Relaxed surfaces of TaFe6P4 (P-6m2)

Miller indices refer to the conventional cell with roughly a = 6.6 Å, c = 3.4 Å. A slab's termination, or an adsorbate's site, needn't be the most stable one. Unless it was free, the lattice is the bulk crystal's, which may come from another functional.

A (20-21) slab (36 Fe, 24 P and 6 Ta atoms, net moment 0.6 μB), relaxed in r2SCAN with the first 22 atoms held:
66
Lattice="6.5191 0 0 3.2596 8.9582 0 0 0 27.0944" pbc="T T F"
P 6.519 8.034 11.833
P 1.771 3.401 12.023
P 4.749 3.401 12.023
Fe 2.018 1.067 12.159
Fe 4.502 1.067 12.159
Ta 6.519 5.351 12.288
Fe 4.569 7.472 12.561
Fe 8.469 7.472 12.561
Fe 3.26 5.123 12.68
Fe 6.519 2.643 12.991
P 6.519 0.34 13.069
P 3.26 1.776 14.025
P 4.749 6.101 14.214
P 8.29 6.101 14.214
Fe 2.018 3.767 14.351
Fe 4.502 3.767 14.351
Ta 6.519 8.051 14.48
Fe 1.309 1.214 14.752
Fe 5.21 1.214 14.752
Fe 3.26 7.823 14.872
Fe 6.519 5.344 15.183
P 6.519 3.04 15.261
P 6.519 2.659 7.276
P 4.968 7.097 7.51
P 8.07 7.097 7.51
Fe 5.324 4.72 7.827
Fe 7.715 4.72 7.827
Fe 1.91 2.171 8.248
Fe 4.609 2.171 8.248
Fe 6.519 8.719 8.247
Ta 3.26 8.904 8.167
P 3.26 3.935 8.553
Fe 3.26 6.196 8.596
P 6.519 5.407 9.667
P 1.788 0.722 9.857
P 4.731 0.722 9.857
Fe 5.28 7.362 9.926
Fe 7.758 7.362 9.926
Ta 6.519 2.654 10.085
Fe 1.959 4.75 10.334
Fe 4.56 4.75 10.334
Fe 3.26 2.406 10.495
Fe 3.26 8.896 10.811
P 3.26 6.595 10.869
P 3.26 4.473 16.206
P 4.752 8.784 16.395
P 8.286 8.784 16.395
Fe 4.487 6.447 16.61
Fe 8.551 6.447 16.61
Ta 3.26 1.762 16.787
Fe 5.225 3.821 16.915
Fe 7.813 3.821 16.915
Fe 6.519 1.553 17.145
P 6.519 5.679 17.395
Fe 6.519 8.018 17.41
Fe 1.273 0.212 18.717
Fe 5.246 0.212 18.717
Ta 3.26 4.408 18.66
P 3.26 7.041 18.724
P 1.435 2.595 18.838
P 5.084 2.595 18.838
Fe 6.519 4.317 19.209
Fe 5.337 6.567 19.168
Fe 7.701 6.567 19.168
Fe 3.26 1.543 19.447
P 6.519 8.352 19.868

A (11-21) slab (60 Fe, 40 P and 10 Ta atoms), relaxed in r2SCAN with the first 44 atoms held:
110
Lattice="9.5328 0 0 0 11.2914 0 0 0 26.1254" pbc="T T F"
Fe 0.385 4.52 11.073
Fe 5.151 10.166 11.073
P 5.012 1.022 11.189
P 0.246 6.668 11.189
Ta 2.491 0 11.252
Fe 7.308 0.448 11.3
P 2.549 3.764 11.307
Ta 7.257 5.646 11.252
Fe 2.542 6.094 11.3
P 7.315 9.41 11.307
P 0.053 1.022 11.395
P 4.82 6.668 11.395
Fe 4.713 4.52 11.541
Fe 9.48 10.166 11.541
Fe 6.459 2.599 12.206
Fe 1.693 8.245 12.206
Fe 3.818 2.252 12.496
P 8.568 3.601 12.481
Fe 8.584 7.897 12.496
P 3.802 9.247 12.481
Fe 1.162 2.599 12.772
Fe 5.928 8.245 12.772
Fe 2.922 4.52 13.452
Fe 7.689 10.166 13.452
Ta 5.028 0 13.631
P 7.55 1.022 13.567
Ta 0.262 5.646 13.631
P 2.783 6.668 13.567
Fe 0.313 0.448 13.679
P 5.086 3.764 13.685
Fe 5.079 6.094 13.679
P 0.32 9.41 13.685
P 2.591 1.022 13.773
P 7.357 6.668 13.773
Fe 7.251 4.52 13.919
Fe 2.484 10.166 13.919
Fe 8.996 2.599 14.585
Fe 4.23 8.245 14.585
Fe 6.355 2.252 14.874
P 1.572 3.601 14.859
Fe 1.589 7.897 14.874
P 6.339 9.247 14.859
Fe 3.699 2.599 15.151
Fe 8.466 8.245 15.151
P 3.779 3.791 7.537
P 8.545 9.436 7.537
Fe 1.75 2.697 7.627
Fe 6.516 8.342 7.627
Fe 8.759 2.173 7.807
Fe 3.993 7.819 7.807
Fe 5.748 2.763 8.083
Fe 0.982 8.409 8.083
P 2.525 0.93 8.697
P 7.15 1.008 8.698
P 7.292 6.576 8.697
P 2.384 6.653 8.698
P 0.075 3.878 8.84
Fe 7.451 4.442 8.79
P 4.841 9.524 8.84
Fe 2.684 10.088 8.79
Fe 4.809 0.489 8.975
Ta 4.748 5.557 9.006
Fe 0.043 6.135 8.975
Ta 9.515 11.203 9.006
Fe 2.212 4.515 9.126
Fe 6.978 10.161 9.126
Fe 3.931 2.609 9.751
Fe 8.698 8.255 9.751
Fe 1.283 2.259 10.051
Fe 6.049 7.905 10.051
P 6.065 3.55 10.192
P 1.299 9.196 10.192
Fe 8.167 2.543 10.399
Fe 3.4 8.189 10.399
Fe 5.409 4.5 15.802
Fe 0.642 10.145 15.802
P 0.567 1.067 15.924
P 5.334 6.713 15.924
P 7.608 3.741 16.026
P 2.842 9.387 16.026
Ta 7.551 0.058 16.071
P 5.103 1.041 16.149
Ta 2.785 5.703 16.071
P 0.336 6.687 16.149
Fe 2.835 0.397 16.182
Fe 7.602 6.043 16.182
Fe 0.293 4.512 16.327
Fe 5.059 10.157 16.327
Fe 2.034 2.565 17.092
Fe 6.8 8.211 17.092
Fe 8.876 2.351 17.265
Fe 4.109 7.997 17.265
P 4.148 3.529 17.429
P 8.914 9.175 17.429
Fe 6.207 2.66 17.518
Fe 1.441 8.306 17.518
Ta 0.406 0.061 18.124
Ta 5.172 5.707 18.124
Fe 7.873 4.398 18.275
Fe 3.107 10.044 18.275
Fe 5.225 0.547 18.403
Fe 2.502 4.662 18.418
Fe 0.459 6.192 18.403
Fe 7.269 10.308 18.418
P 0.513 3.797 18.555
P 5.279 9.442 18.555
P 2.741 0.908 18.665
P 7.615 1.182 18.675
P 7.507 6.554 18.665
P 2.848 6.828 18.675

A (10-11) slab (48 Fe, 32 P and 8 Ta atoms), relaxed in r2SCAN with the first 32 atoms held:
88
Lattice="6.5191 0 0 0 13.2617 0 0 0 26.581" pbc="T T F"
Fe 2.018 1.438 11.376
Fe 4.502 1.438 11.376
Fe 1.242 8.069 11.376
Fe 5.277 8.069 11.376
P 0 0.451 11.995
P 1.771 3.686 12.019
P 4.749 3.686 12.019
P 3.26 7.082 11.995
P 1.489 10.317 12.019
P 5.03 10.317 12.019
Fe 0 2.651 12.683
Fe 3.26 9.282 12.683
Ta 0 5.438 12.915
Ta 3.26 12.069 12.915
Fe 3.26 5.094 13.209
Fe 0 11.725 13.209
P 3.26 1.49 13.372
P 0 8.121 13.372
Fe 1.309 0.72 13.873
Fe 5.21 0.72 13.873
Fe 1.95 7.351 13.873
Fe 4.569 7.351 13.873
Fe 2.018 3.262 14.337
Fe 4.502 3.262 14.337
Fe 1.242 9.893 14.337
Fe 5.277 9.893 14.337
P 0 2.275 14.956
P 1.771 5.51 14.98
P 4.749 5.51 14.98
P 3.26 8.906 14.956
P 1.489 12.141 14.98
P 5.03 12.141 14.98
P 0 4.914 7.291
P 3.26 11.545 7.291
Fe 1.871 3.929 8.043
Fe 4.649 3.929 8.043
Fe 1.389 10.56 8.043
Fe 5.13 10.56 8.043
Fe 1.223 6.365 8.558
Fe 5.296 6.365 8.558
Fe 2.037 12.996 8.558
Fe 4.482 12.996 8.558
P 1.722 1.933 8.95
P 4.798 1.933 8.95
P 3.26 5.414 8.959
P 1.538 8.564 8.95
P 4.981 8.564 8.95
P 0 12.045 8.959
Fe 0 0.858 9.758
Fe 3.26 7.488 9.758
Ta 0 3.621 9.92
Ta 3.26 10.252 9.92
Fe 3.26 3.228 10.188
Fe 0 9.859 10.188
P 0 6.333 10.487
P 3.26 12.964 10.487
Fe 1.963 5.507 10.887
Fe 4.556 5.507 10.887
Fe 1.297 12.137 10.887
Fe 5.222 12.137 10.887
Fe 0 4.464 15.658
Fe 3.26 11.095 15.658
Ta 3.26 0.609 15.984
Ta 0 7.24 15.984
Fe 0 0.257 16.251
P 3.26 3.333 16.338
Fe 3.26 6.888 16.251
P 0 9.964 16.338
Fe 1.294 2.462 16.788
Fe 5.225 2.462 16.788
Fe 1.965 9.093 16.788
Fe 4.554 9.093 16.788
Fe 2.017 5.061 17.295
Fe 4.502 5.061 17.295
Fe 1.242 11.691 17.295
Fe 5.277 11.691 17.295
P 0 3.94 17.978
P 3.26 10.571 17.978
P 1.426 0.586 18.198
P 5.093 0.586 18.198
P 1.834 7.217 18.198
P 4.685 7.217 18.198
Fe 0 6.061 18.33
Fe 3.26 12.692 18.33
Ta 3.26 2.198 18.495
Ta 0 8.828 18.495
Fe 0 2.021 19.048
Fe 3.26 8.652 19.048
